Relaxed structures: P4/nmm BiOCl(001) on Fd-3m Ge(100)

5 cells of BiOCl(001) on 5 of Ge(100), with [1-20] along [01-3]; the film is strained by +2.8% and +2.8% in the plane and −3.6% along its normal. The learned potential PET-MAD placed the film on the substrate, for up to three pairs of terminations. DFT then relaxed up to 6 Å on each side of the interface, with the rest of the substrate held and the rest of the film rigid, and the same atoms of each slab alone.

The interface (30 Bi, 30 Cl, 80 Ge, 10 H and 30 O atoms), relaxed in r2SCAN+rVV10:
180
Lattice="4.0008 8.0016 0 -8.0016 4.0008 0 0 0 57.6" pbc="T T F"
H -2.807 2.016 7.071
H -1.188 2.007 7.076
H -6.807 6.016 7.071
H -5.189 6.008 7.076
H -2.807 6.016 7.071
H -1.188 6.008 7.076
H 1.194 6.016 7.071
H 2.812 6.008 7.076
H -2.807 10.017 7.071
H -1.188 10.009 7.076
Ge -3.996 2.009 8.015
Ge 0.005 2.009 8.015
Ge -3.996 6.01 8.015
Ge 0.005 6.01 8.015
Ge -3.996 10.011 8.015
Ge 0.003 0.008 9.393
Ge -3.997 4.009 9.393
Ge 0.003 4.009 9.393
Ge -3.997 8.01 9.393
Ge 0.003 8.01 9.393
Ge -5.998 4.005 10.802
Ge -1.997 4.005 10.802
Ge 2.004 4.005 10.802
Ge -1.997 8.006 10.802
Ge 2.004 8.006 10.802
Ge -1.999 2.005 12.223
Ge -6 6.005 12.223
Ge -1.999 6.005 12.223
Ge 2.001 6.005 12.223
Ge -2 10.006 12.223
Ge -4.001 2 13.639
Ge 0 2 13.639
Ge -4.001 6.001 13.639
Ge 0 6.001 13.639
Ge -4.001 10.002 13.639
Ge 0 0 15.054
Ge -4.001 4.001 15.054
Ge 0 4.001 15.054
Ge -4.001 8.002 15.054
Ge 0 8.002 15.054
Ge -6.001 4.001 16.468
Ge -2 4.001 16.468
Ge 2 4.001 16.468
Ge -2 8.002 16.468
Ge 2 8.002 16.468
Ge -2 2 17.883
Ge -6.001 6.001 17.883
Ge -2 6.001 17.883
Ge 2 6.001 17.883
Ge -2 10.002 17.883
Ge -4.001 2 19.297
Ge 0 2 19.297
Ge -4.001 6.001 19.297
Ge 0 6.001 19.297
Ge -4.001 10.002 19.297
Ge 0 0 20.712
Ge -4.001 4.001 20.712
Ge 0 4.001 20.712
Ge -4.001 8.002 20.712
Ge 0 8.002 20.712
Ge -6.001 4.001 22.126
Ge -2 4.001 22.126
Ge 2 4.001 22.126
Ge -2 8.002 22.126
Ge 2 8.002 22.126
Ge -2 2 23.541
Ge -6.001 6.001 23.541
Ge -2 6.001 23.541
Ge 2 6.001 23.541
Ge -2 10.002 23.541
Ge -0.008 1.901 24.937
Ge 0.001 5.976 24.95
Ge -3.994 6.11 24.946
Ge -4 2.037 24.96
Ge -4.003 9.993 24.998
Ge -0.006 3.896 26.286
Ge -4.024 4.117 26.294
Ge -0.027 8.001 26.357
Ge -3.938 8.046 26.497
Ge -3.98 11.963 26.468
Ge -2.005 4.105 27.682
Ge -5.926 4.053 27.831
Ge -6.039 7.884 27.79
Ge 1.971 7.983 27.904
Ge -1.905 8.045 27.952
Ge -2.904 2.102 28.771
Ge 0.955 5.899 28.771
Ge -1.535 5.929 29.282
Ge -6.581 5.968 29.273
Ge -1.373 10.146 29.295
Cl -4.564 5.761 31.029
Cl -2.086 2.446 31.14
Cl 1.321 5.077 31.222
Cl -3.792 11.342 31.282
Cl -1.109 8.061 31.524
Bi -4.883 2.855 32.502
Bi -1.595 5.398 32.543
Bi 0.785 2.077 32.575
Bi -4.022 8.562 32.647
Bi 1.63 7.716 32.672
O -0.396 3.71 33.745
O -3.226 4.15 33.724
O -0.83 0.936 33.822
O -6.05 4.543 33.761
O 2.798 6.109 33.849
O 0.023 6.502 33.849
O -2.844 6.934 33.779
O -5.602 7.337 33.757
O 0.397 9.343 33.817
O -2.441 9.736 33.803
Bi -2.038 2.586 34.971
Bi 1.168 4.876 35.027
Bi -4.396 5.697 34.956
Bi -1.177 8.13 35.01
Bi -3.6 11.348 35.043
Cl 0.777 2.13 36.303
Cl -4.824 2.93 36.303
Cl -1.623 5.331 36.303
Cl 1.577 7.731 36.303
Cl -4.024 8.531 36.303
Cl -2.023 2.532 38.381
Cl 1.177 4.933 38.381
Cl -4.424 5.733 38.381
Cl -1.223 8.133 38.381
Cl -3.623 11.334 38.381
Bi 0.774 2.131 39.67
Bi -4.827 2.931 39.67
Bi -1.626 5.331 39.67
Bi 1.574 7.732 39.67
Bi -4.027 8.532 39.67
O -0.826 0.93 40.884
O -0.425 3.73 40.885
O -3.226 4.13 40.884
O -6.026 4.53 40.885
O 2.776 6.13 40.885
O -0.026 6.531 40.884
O -2.825 6.931 40.885
O -5.627 7.331 40.884
O 0.375 9.331 40.885
O -2.426 9.732 40.884
Bi -2.021 2.532 42.098
Bi 1.18 4.933 42.098
Bi -4.422 5.733 42.098
Bi -1.221 8.133 42.098
Bi -3.621 11.334 42.098
Cl 0.777 2.13 43.386
Cl -4.824 2.93 43.386
Cl -1.623 5.331 43.386
Cl 1.577 7.731 43.386
Cl -4.024 8.531 43.386
Cl -2.023 2.532 45.464
Cl 1.177 4.933 45.464
Cl -4.424 5.733 45.464
Cl -1.223 8.133 45.464
Cl -3.623 11.334 45.464
Bi 0.766 2.137 46.764
Bi -4.836 2.937 46.764
Bi -1.635 5.337 46.764
Bi 1.566 7.738 46.764
Bi -4.035 8.538 46.764
O -0.83 0.934 47.968
O -0.428 3.734 47.968
O -3.23 4.134 47.968
O -6.03 4.535 47.968
O 2.772 6.135 47.968
O -0.029 6.535 47.968
O -2.829 6.935 47.968
O -5.631 7.335 47.968
O 0.372 9.335 47.968
O -2.43 9.735 47.968
Bi -2.033 2.532 49.176
Bi 1.168 4.932 49.176
Bi -4.433 5.732 49.176
Bi -1.233 8.133 49.176
Bi -3.633 11.334 49.176
Cl 0.775 2.137 50.505
Cl -4.826 2.937 50.505
Cl -1.625 5.337 50.505
Cl 1.575 7.738 50.505
Cl -4.026 8.538 50.505

The strained slab of P4/nmm BiOCl(001) alone (30 Bi, 30 Cl and 30 O atoms), relaxed in r2SCAN+rVV10:
90
Lattice="4.0008 8.0016 0 -8.0016 4.0008 0 0 0 33.6" pbc="T T F"
Cl -1.999 2.539 7.179
Cl 1.205 4.936 7.178
Cl -4.397 5.735 7.179
Cl -1.196 8.137 7.178
Cl -3.595 11.338 7.181
Bi 0.804 2.139 8.51
Bi -4.797 2.939 8.509
Bi -1.597 5.34 8.511
Bi 1.605 7.739 8.508
Bi -3.998 8.54 8.51
O -0.797 0.937 9.716
O -0.396 3.738 9.717
O -3.199 4.14 9.716
O -5.998 4.538 9.719
O 2.804 6.138 9.719
O 0.004 6.537 9.717
O -2.798 6.938 9.719
O -5.598 7.338 9.717
O 0.403 9.339 9.716
O -2.396 9.739 9.717
Bi -2.001 2.542 10.921
Bi 1.2 4.942 10.922
Bi -4.402 5.744 10.922
Bi -1.2 8.143 10.921
Bi -3.602 11.343 10.922
Cl 0.809 2.135 12.22
Cl -4.793 2.935 12.22
Cl -1.592 5.335 12.22
Cl 1.609 7.736 12.22
Cl -3.992 8.536 12.22
Cl -1.992 2.537 14.297
Cl 1.209 4.937 14.297
Cl -4.392 5.737 14.297
Cl -1.192 8.138 14.297
Cl -3.592 11.338 14.297
Bi 0.805 2.135 15.586
Bi -4.796 2.936 15.586
Bi -1.595 5.336 15.586
Bi 1.606 7.737 15.586
Bi -3.996 8.537 15.586
O -0.794 0.934 16.8
O -0.394 3.734 16.801
O -3.195 4.135 16.8
O -5.995 4.535 16.801
O 2.807 6.135 16.801
O 0.006 6.536 16.8
O -2.794 6.935 16.801
O -5.595 7.336 16.8
O 0.406 9.336 16.801
O -2.395 9.736 16.8
Bi -1.99 2.537 18.015
Bi 1.211 4.937 18.015
Bi -4.39 5.737 18.015
Bi -1.19 8.138 18.015
Bi -3.59 11.338 18.015
Cl 0.809 2.135 19.303
Cl -4.793 2.935 19.303
Cl -1.592 5.335 19.303
Cl 1.609 7.736 19.303
Cl -3.992 8.536 19.303
Cl -1.992 2.537 21.381
Cl 1.209 4.937 21.381
Cl -4.392 5.737 21.381
Cl -1.192 8.138 21.381
Cl -3.592 11.338 21.381
Bi 0.797 2.141 22.681
Bi -4.804 2.942 22.681
Bi -1.604 5.342 22.681
Bi 1.597 7.742 22.681
Bi -4.004 8.543 22.681
O -0.798 0.938 23.884
O -0.397 3.739 23.884
O -3.199 4.139 23.884
O -5.998 4.539 23.884
O 2.804 6.139 23.884
O 0.002 6.539 23.884
O -2.797 6.94 23.884
O -5.599 7.34 23.884
O 0.403 9.34 23.884
O -2.399 9.74 23.884
Bi -2.001 2.536 25.093
Bi 1.199 4.937 25.093
Bi -4.402 5.737 25.093
Bi -1.201 8.138 25.093
Bi -3.602 11.338 25.093
Cl 0.806 2.141 26.422
Cl -4.795 2.941 26.422
Cl -1.594 5.342 26.422
Cl 1.607 7.742 26.422
Cl -3.995 8.543 26.422
